Relaxed structures: amorphous Zn69Mg25Sn6 oxide

A learned potential made each cell by melting and quenching, and DFT then relaxed it at 0 K.

A cell of the glass, with its volume free (Mg12O51Sn3Zn33), relaxed in r2SCAN+rVV10:
99
Lattice="10.7061 0 0 0 10.7061 0 0 0 10.7061" pbc="T T T"
Sn 1.449 10.404 0.111
O 8.143 0.914 0.23
O 9.873 3.721 0.195
Zn 5.506 4.955 0.175
O 0.426 1.363 0.295
O 5.465 2.729 0.434
Zn 5.396 8.892 0.358
O 2.028 6.796 0.58
Zn 2.398 4.869 0.72
O 7.241 5.398 0.728
O 9.909 6.804 0.784
Zn 8.431 9.825 0.801
Zn 6.46 1.296 1.345
Zn 9.301 2.13 1.32
O 3.001 1.732 1.506
O 4.185 4.88 1.552
Zn 10.168 5.081 1.617
O 5.362 10.458 1.635
O 4.616 7.819 1.798
O 1.939 9.574 1.799
Zn 1.277 2.361 1.962
Zn 10.508 8.081 2.03
Zn 4.242 3.096 2.222
O 1.213 4.309 2.207
Mg 7.434 4.321 2.346
Mg 2.632 7.721 2.293
Zn 3.413 0.155 2.429
O 9.278 9.494 2.45
O 7.553 2.375 2.548
Zn 5.009 6.19 2.806
O 10.432 1.921 3.001
Zn 5.216 9.155 3.118
O 9.123 4.767 3.259
O 0.912 7.32 3.326
Zn 1.564 5.529 3.718
Zn 10.174 0.183 3.759
O 6.306 5.134 3.802
O 3.318 6.425 3.81
O 4.066 2.743 4.04
Zn 7.995 9.031 4.033
O 3.587 9.944 4.095
Mg 10.222 3.477 4.255
Zn 7.7 1.822 4.379
O 6.264 8.365 4.4
Zn 8.032 5.903 4.468
O 8.395 0.057 4.736
O 8.943 7.592 4.931
Mg 0.155 8.076 4.906
Zn 5.396 3.804 4.974
O 0.679 9.969 4.955
O 1.069 4.336 5.203
Mg 2.713 3.235 5.312
Zn 3.833 6.095 5.55
O 9.342 2.419 5.695
Sn 2.516 10.528 5.671
O 6.555 2.523 5.823
O 1.972 1.664 6.141
Mg 5.459 8.807 6.072
O 3.899 4.406 6.384
O 8.222 5.395 6.367
Mg 8.818 0.313 6.606
O 0.297 7.046 6.552
Zn 8.046 3.522 6.71
O 4.074 7.539 6.732
O 4.453 10.465 6.681
Zn 0.248 2.246 6.86
Zn 0.746 5.216 7.029
Sn 8.849 7.2 7.005
Mg 5.599 1.332 7.089
Zn 2.139 7.582 7.284
O 6.845 7.901 7.363
O 9.186 9.155 7.434
O 1.981 9.516 7.375
O 7.216 0.446 7.873
O 10.153 0.918 8.073
O 0.087 3.78 8.092
Zn 0.175 9.803 8.099
Mg 5.342 7.03 8.183
O 4.691 2.433 8.441
Mg 3.629 4.161 8.354
Zn 3.729 9.861 8.41
O 1.876 6.226 8.599
Zn 7.45 9.365 8.565
O 7.931 3.219 8.659
O 9.27 6.483 8.912
Zn 8.562 1.364 9.107
Zn 9.218 4.555 9.229
O 4.755 5.535 9.228
Zn 6.252 2.931 9.385
O 4.515 8.384 9.409
O 3.006 0.264 9.773
Mg 0.654 2.922 9.775
O 2.483 3.584 9.936
Zn 3.322 6.868 9.899
Mg 0.457 7.021 9.939
O 0.365 9.041 9.898
Zn 3.702 2.03 10.241
O 7.35 8.673 10.418
Zn 8.156 6.863 10.629

A cell of the glass, with its volume free (Mg12O52Sn3Zn34), relaxed in r2SCAN+rVV10:
101
Lattice="10.7316 0 0 0 10.7316 0 0 0 10.7316" pbc="T T T"
Mg 1.626 5.492 0.167
O 3.564 6.063 0.173
O 0.933 0.464 0.319
O 8.427 0.672 0.273
Zn 8.17 9.485 0.536
O 3.667 9.651 0.723
O 7.092 3.228 0.796
Mg 1.046 2.625 0.93
Zn 3.118 7.825 0.872
Zn 8.894 2.67 1.035
O 1.207 7.479 0.978
Zn 10.133 0.26 1.502
Zn 4.111 2.292 1.523
Zn 6.6 6.953 1.591
Zn 2.176 10.603 1.662
O 5.646 1.006 1.815
O 6.9 8.793 1.848
Mg 5.268 9.812 1.817
O 1.527 4.563 1.862
Zn 3.366 5.31 2.062
O 9.615 9.235 2.116
O 2.439 1.726 2.223
O 10.201 2.029 2.316
Zn 6.411 3.845 2.501
Zn 0.459 8.138 2.636
O 4.482 3.869 2.661
O 3.939 7.215 2.727
O 6.718 5.698 2.996
O 1.669 9.62 3.244
Zn 8.195 8.834 3.422
Zn 0.719 4.872 3.548
O 7.247 2.572 3.687
Sn 5.928 1.103 3.812
Zn 3.364 8.793 3.785
O 4.851 10.024 3.754
Mg 9.178 2.47 3.863
Zn 5.254 6.502 4.026
O 0.791 6.843 4.045
Zn 2.053 1.921 4.053
Zn 8.251 5.509 4.139
O 9.71 4.323 4.221
O 7.331 10.42 4.432
O 8.596 7.363 4.593
O 1.948 3.756 4.698
Zn 3.958 3.803 4.667
O 4.528 1.969 4.942
Zn 2.389 6.692 5.208
Mg 1.302 9.854 5.158
O 4.053 5.615 5.356
Mg 5.843 9.469 5.393
O 5.903 7.597 5.453
O 9.413 1.785 5.631
Zn 10.346 7.196 5.613
Zn 8.746 0.023 5.683
O 1.761 0.928 5.679
O 2.786 8.628 5.69
O 10.294 9.445 5.899
O 7.656 4.886 6.134
Zn 9.34 3.868 6.161
Mg 7.566 6.94 6.313
Mg 3.545 1.187 6.582
Zn 1.683 4.175 6.598
O 1.202 6.076 6.609
Mg 0.242 1.588 6.76
Zn 4.784 6.708 6.827
O 5.062 10.521 6.83
O 3.188 3.021 7.314
O 9.241 7.293 7.323
O 7.818 9.882 7.329
O 0.032 3.444 7.371
Zn 3.491 9.223 7.43
Zn 7.081 3.91 7.719
Zn 6.478 0.619 7.838
Sn 9.698 9.188 7.864
O 6.428 7.158 8.018
Zn 1.625 6.974 8.236
O 10.315 0.428 8.25
O 3.616 7.414 8.252
O 2.899 0.115 8.371
O 7.294 2.124 8.605
O 0.782 8.747 8.725
Zn 6.535 8.89 8.677
O 5.345 4.521 8.847
Mg 10.299 4.342 9.047
O 8.373 4.798 8.977
Zn 8.21 6.693 9.034
Sn 3.733 3.372 9.16
Zn 9.154 1.577 9.317
Mg 1.198 10.604 9.27
O 0.427 6.017 9.496
Zn 4.915 6.467 9.537
O 6.043 10.342 9.739
O 8.904 8.474 9.762
Zn 4.115 10.725 9.853
O 2.104 3.65 10.147
O 4.544 1.952 10.313
Zn 6.924 4.576 10.26
Zn 10.688 7.761 10.326
O 10.157 2.932 10.358
O 6.635 6.477 10.55
Mg 6.547 1.429 10.698

A cell of the glass, with its volume free (Mg12O51Sn3Zn33), relaxed in r2SCAN+rVV10:
99
Lattice="10.669 0 0 0 10.669 0 0 0 10.669" pbc="T T T"
O 7.48 1.514 0.282
Mg 7.439 4.777 0.27
O 8.712 6.303 0.305
Sn 5.002 6.935 0.287
O 3.567 8.369 0.464
Zn 1.289 3.849 0.773
Zn 4.13 3.974 0.782
O 1.952 2.174 0.966
O 10.388 10.649 1.127
O 3.365 5.749 1.278
Zn 8.423 0.164 1.405
O 1.128 7.767 1.371
O 8.4 8.883 1.547
Zn 3.626 1.297 1.712
Zn 6.859 2.377 1.99
Zn 9.256 5.704 2.046
Mg 10.33 8.847 2.016
O 7.779 4.108 2.068
O 0.242 4.736 2.139
O 5.887 6.833 2.105
Zn 2.647 9.08 2.052
O 4.874 2.748 2.165
Zn 0.736 1.188 2.254
Zn 1.541 6.182 2.371
O 2.446 0.238 2.849
Zn 7.23 8.116 2.828
O 7.539 0.835 2.999
Mg 4.194 6.339 3.161
Zn 6.889 5.347 3.254
O 3.629 8.224 3.45
O 8.412 6.56 3.555
O 10.31 1.945 3.697
Zn 10.524 3.755 3.758
O 0.21 8.526 3.873
O 2.447 5.978 4.023
Mg 4.926 3.143 4.156
O 5.309 5.056 4.227
Zn 6.211 0.247 4.301
O 6.617 8.935 4.443
Zn 2.001 7.87 4.488
Mg 8.504 1.662 4.562
Zn 2.75 0.968 4.71
Zn 9.921 6.955 4.743
Zn 4.688 8.762 4.949
O 6.487 2.165 4.955
O 3.154 2.923 5.014
O 0.054 5.163 5.004
O 4.457 0.027 5.203
Zn 2.068 4.625 5.298
Mg 10.662 9.602 5.513
O 9.186 0.293 5.982
O 1.244 0.523 6.001
Zn 7.581 8.263 6.008
Zn 5.428 5.646 6.054
O 4.462 7.33 6.247
O 9.487 8.152 6.224
O 8.91 2.997 6.274
O 1.782 8.595 6.269
Zn 10.065 4.549 6.686
Sn 10.453 1.672 6.806
Zn 6.843 2.731 6.761
Mg 3.612 2.988 6.937
O 6.857 6.621 7.034
Zn 5.218 0.14 7.133
O 2.712 5.284 7.073
O 0.954 3.261 7.19
O 5.37 3.993 7.161
O 6.655 9.518 7.254
Mg 2.455 10.355 7.343
Sn 2.859 7.35 7.494
O 3.735 1.24 7.684
Zn 8.297 10.394 7.802
O 9.758 5.93 7.928
Zn 7.842 5.46 8.031
Zn 10.303 7.839 7.976
Mg 5.644 8.002 8.031
O 3.922 9.145 8.044
O 6.885 1.406 8.224
O 9.801 1.179 8.635
Zn 1.77 4.425 8.553
Mg 4.687 4.773 8.804
O 1.372 7.624 8.801
O 4.022 6.59 9.089
O 9.291 9.151 9.111
O 1.783 0.026 9.222
Mg 8.338 2.209 9.335
O 8.28 4.117 9.312
O 3.348 3.519 9.482
Zn 2.817 1.657 9.565
Zn 9.912 5.426 9.778
Zn 3.436 9.722 9.826
Zn 5.919 1.063 9.853
O 6.348 7.924 9.879
Zn 10.663 10.445 9.853
O 1.072 5.182 10.145
Zn 8.179 8.163 10.403
O 5.61 4.97 10.517
Mg 2.084 6.971 10.493
O 4.305 0.656 10.649

A cell of the glass, with its volume free (Mg12O51Sn3Zn33), relaxed in r2SCAN+rVV10:
99
Lattice="10.5142 0 0 0 10.5142 0 0 0 10.5142" pbc="T T T"
O 2.472 1.034 0.067
Zn 6.12 4.909 0.189
O 8.01 4.413 0.394
O 7.792 8.818 0.43
O 0.008 2.636 0.497
Mg 2.367 9.668 0.636
O 2.603 4.092 0.725
Zn 3.646 2.435 0.806
O 5.375 6.497 1.044
Mg 9.519 9.261 1.238
Sn 8.693 2.369 1.286
Zn 5.471 0.441 1.435
Zn 1.018 1.306 1.62
Zn 6.459 8.104 1.719
O 2.395 7.46 1.791
Zn 8.687 5.285 2.024
O 7.112 1.367 2.11
O 4.869 9.3 2.135
O 9.643 0.57 2.185
Zn 3.916 6.258 2.253
Zn 1.755 4.191 2.435
O 4.555 1.947 2.47
O 1.975 10.198 2.511
O 0.097 5.256 2.625
O 9.953 8.245 2.84
O 7.473 6.54 2.877
Zn 0.905 6.966 2.922
Zn 6.27 2.811 3.012
O 8.588 3.472 2.976
O 1.685 2.394 3.112
Mg 3.205 8.719 3.173
O 7.343 9.265 3.425
Mg 3.158 1.04 3.484
Zn 8.171 0.525 3.639
O 3.036 5.144 3.591
Mg 0.473 9.706 3.817
O 4.607 7.285 3.989
Sn 8.461 7.757 4.178
Zn 5.537 9.146 4.196
Mg 9.885 4.319 4.279
Zn 6.065 5.963 4.261
Zn 4.185 3.895 4.464
O 6.18 3.972 4.463
O 1.728 8.131 4.573
O 3.779 10.09 4.701
Zn 1.656 2.363 5.04
O 9.46 6.145 5.077
O 1.117 0.382 5.31
O 3.574 2.244 5.297
Mg 3.162 6.429 5.27
O 9.431 9.013 5.427
O 8.284 1.302 5.48
O 0.116 3.197 5.732
O 6.939 7.066 5.706
Zn 0.297 7.376 5.976
O 6.111 9.874 6.008
Zn 7.156 2.848 6.053
Mg 4.76 0.774 6.156
O 4.303 5.008 6.187
Sn 2.415 9.492 6.151
Mg 10.133 1.307 6.25
O 1.559 5.907 6.401
Zn 7.966 9.969 6.461
Zn 8.375 6.094 6.698
O 3.642 7.886 6.681
Zn 5.589 8.125 6.771
Zn 3.906 3.259 7.039
O 5.632 2.237 7.223
Zn 0.913 4.323 7.201
O 7.549 4.347 7.259
Zn 5.82 5.197 7.293
O 1.087 8.559 7.399
O 3.37 0.218 7.512
Zn 2.356 7.009 7.919
O 0.351 0.922 8.06
O 2.507 3.325 8.343
O 8.543 9.734 8.297
O 8.784 6.559 8.492
O 10.227 3.918 8.647
Zn 2.183 1.376 8.679
O 5.919 8.43 8.66
Zn 10.475 9.534 8.661
Zn 4.431 9.822 8.917
Mg 8.545 4.723 9.001
O 5.151 5.636 9.003
Zn 9.832 2.072 9.124
Zn 6.055 2.178 9.126
Zn 7.785 7.975 9.111
O 1.95 5.863 9.403
Mg 3.581 4.592 9.587
O 3.248 8.519 9.792
Zn 7.408 10.392 9.765
O 8.052 1.793 9.892
Zn 4.776 7.345 9.86
O 5.56 0.465 9.985
Mg 1.047 4.128 10.047
O 5.075 3.327 10.295
Zn 1.604 7.357 10.487
O 0.498 9.004 10.488

A cell of the glass, with its volume free (Mg12O52Sn3Zn34), relaxed in r2SCAN+rVV10:
101
Lattice="10.5774 0 0 0 10.5774 0 0 0 10.5774" pbc="T T T"
Zn 0.395 4.193 0.199
O 4.068 9.285 0.203
Mg 7.941 9.76 0.218
Zn 9.178 6.809 0.306
O 9.113 0.847 0.516
O 3.839 1.569 0.476
O 9.076 4.52 0.451
O 1.047 2.358 0.621
Zn 2.94 3.373 0.815
Zn 5.934 6.643 0.788
O 6.563 3.154 0.88
O 6.397 0.225 1.019
Zn 2.738 6.721 0.967
Zn 0.481 9.086 1.063
Mg 2.894 10.565 1.115
O 7.037 8.222 1.199
O 1.828 4.959 1.326
Sn 5.363 1.787 1.841
Mg 5.252 9.093 1.788
O 4.371 6.964 1.939
O 1.368 7.683 2.082
Zn 8.339 4.614 2.236
O 9.303 6.672 2.22
Zn 8.199 0.8 2.33
Zn 0.596 1.48 2.315
O 4.255 3.445 2.392
O 6.779 5.788 2.438
O 1.473 10.303 2.476
Zn 0.525 6.016 2.609
O 4.354 0.129 2.876
Zn 5.088 5.103 2.869
Sn 7.688 7.654 3.039
O 6.63 1.58 3.446
Zn 2.598 3.955 3.437
O 9.628 1.497 3.461
O 8.107 9.658 3.499
O 1.864 2.224 3.676
O 5.8 8.268 3.832
Zn 1.244 8.883 3.788
Zn 4.058 7.379 3.883
O 8.656 4.002 4.015
O 0.897 4.815 4.03
Zn 2.847 0.637 4.066
Zn 6.098 10.347 4.176
O 3.776 5.39 4.326
Zn 10.534 3.063 4.36
Mg 9.168 0.18 4.804
Mg 7.344 2.773 4.824
O 8.16 7.031 4.88
O 2.455 7.759 4.854
Zn 9.25 5.332 5.305
O 0.117 9.635 5.275
Mg 1.868 5.901 5.356
Mg 6.602 7.903 5.816
Zn 9.697 8.049 5.764
O 2.731 0.013 5.9
O 5.898 3.503 5.985
O 6.038 9.808 6.024
Zn 4.469 4.792 6.051
O 0.112 6.422 6.083
O 7.935 1.307 6.184
O 0.262 2.377 6.153
Zn 2.268 8.647 6.55
Mg 1.025 0.629 6.708
O 5.705 6.389 6.795
O 8.745 4.298 6.888
O 2.69 4.819 6.858
Zn 4.408 10.363 6.858
Zn 6.943 4.921 7.106
O 8.376 8.509 7.137
Mg 9.23 2.313 7.237
Zn 7.483 10.285 7.311
Zn 1.328 3.442 7.361
Zn 6.218 2.276 7.472
O 3.846 8.742 7.809
O 10.059 0.268 8.03
Zn 0.282 6.456 8.013
O 1.048 8.26 8.031
O 5.011 1.04 8.277
O 1.8 1.761 8.366
Zn 4.68 7.116 8.422
Mg 9.876 8.973 8.529
O 7.014 3.586 8.698
Zn 7.425 7.56 8.683
Zn 2.686 5.184 8.826
Mg 8.988 4.536 8.892
O 0.718 4.743 8.853
O 9.057 6.512 8.98
Mg 3.554 1.988 9.146
O 9.548 2.649 9.132
O 7.003 9.499 9.072
Zn 2.574 8.77 9.373
O 6.092 6.273 9.535
O 3.852 3.876 9.64
O 3.077 6.836 9.649
Sn 0.258 1.177 9.696
Zn 5.353 10.283 9.756
Zn 5.728 4.223 9.972
O 1.468 10.203 10.291
O 9.59 8.713 10.492
Zn 8.159 2.555 10.552

A cell of the glass, with its volume free (Mg12O51Sn3Zn33), relaxed in r2SCAN+rVV10:
99
Lattice="10.5892 0 0 0 10.5892 0 0 0 10.5892" pbc="T T T"
Zn 7.488 4.294 0.013
Zn 4.921 1.997 0.202
Zn 9.004 7.526 0.242
O 4.48 8.471 0.215
O 0.537 2.019 0.311
O 9.393 4.313 0.427
Zn 4.489 6.543 0.409
Zn 6.269 9.343 0.353
O 9.92 9.454 0.641
Zn 1.948 3.381 0.687
Zn 0.826 0.156 0.771
Zn 8.435 0.108 1.212
O 1.689 7.432 1.518
Mg 2.999 9.015 1.472
Zn 9.944 2.809 1.64
O 7.121 4.548 2.018
O 5.257 1.92 2.119
O 9.063 7.204 2.119
O 6.913 9.805 2.134
Zn 9.001 5.336 2.201
O 4.311 6.551 2.265
Mg 0.042 8.458 2.325
O 8.678 1.584 2.422
O 2.516 3.917 2.433
O 1.411 9.843 2.4
Zn 2.426 5.915 2.458
Zn 7.014 2.667 2.602
Zn 5.881 5.671 2.967
O 3.948 9.792 3.034
Zn 4.083 3.014 3.21
Zn 7.862 8.439 3.211
Mg 5.649 0.326 3.324
O 9.94 4.055 3.257
O 0.956 1.628 3.382
Sn 2.38 0.292 3.824
Zn 9.864 0.622 3.849
Mg 1.141 3.534 3.805
O 6.508 7.257 3.983
O 9.478 9.274 4.026
Mg 4.856 8.397 4.188
O 4.871 4.478 4.266
O 1.78 5.972 4.329
Zn 8.695 3.316 4.526
O 6.875 2.217 4.562
O 3.66 1.638 4.703
Zn 3.569 5.609 4.991
Zn 1.818 7.859 5.148
O 5.578 9.988 5.077
O 1.64 9.795 5.325
O 9.554 1.751 5.419
Zn 6.045 3.688 5.625
Zn 7.114 6.451 5.633
O 3.748 7.501 5.58
O 1.397 3.471 5.704
O 7.829 4.639 5.698
Mg 9.58 8.644 5.949
Zn 3.128 3.087 6.213
Mg 0.971 5.373 6.243
O 0.347 7.237 6.241
Mg 4.833 0.877 6.329
Zn 7.896 1.417 6.261
Zn 6.538 9.319 6.571
O 7.873 7.944 6.691
Mg 10.523 2.738 6.832
O 4.84 2.936 6.993
O 5.724 5.888 6.97
O 2.835 5.295 7.103
Zn 1.283 10.536 7.081
O 6.6 0.537 7.271
Sn 4.046 6.885 7.546
Zn 8.438 4.487 7.584
O 10.39 4.588 7.615
O 3.324 0.227 7.652
O 10.234 9.56 7.659
O 8.563 2.535 7.909
Zn 0.599 7.874 8.024
O 5.28 8.437 8.029
O 0.813 1.567 8.081
Zn 5.742 4.375 8.402
Mg 7.001 7.228 8.385
O 2.578 7.925 8.636
Mg 6.956 1.448 8.946
Zn 2.994 4.41 8.895
O 7.514 5.444 8.994
Zn 2.373 1.383 9.15
Sn 3.979 9.608 9.158
Zn 9.848 1.926 9.327
O 4.469 5.743 9.319
Mg 9.132 9.635 9.288
Zn 10.37 5.016 9.488
O 10.375 7.039 9.56
O 6.239 3.077 9.801
O 7.619 8.413 9.829
O 5.444 0.283 9.898
O 8.45 0.736 9.958
O 3.329 2.8 9.97
O 1.658 4.994 10.169
Zn 1.634 6.947 10.287
O 2.521 10.352 10.393
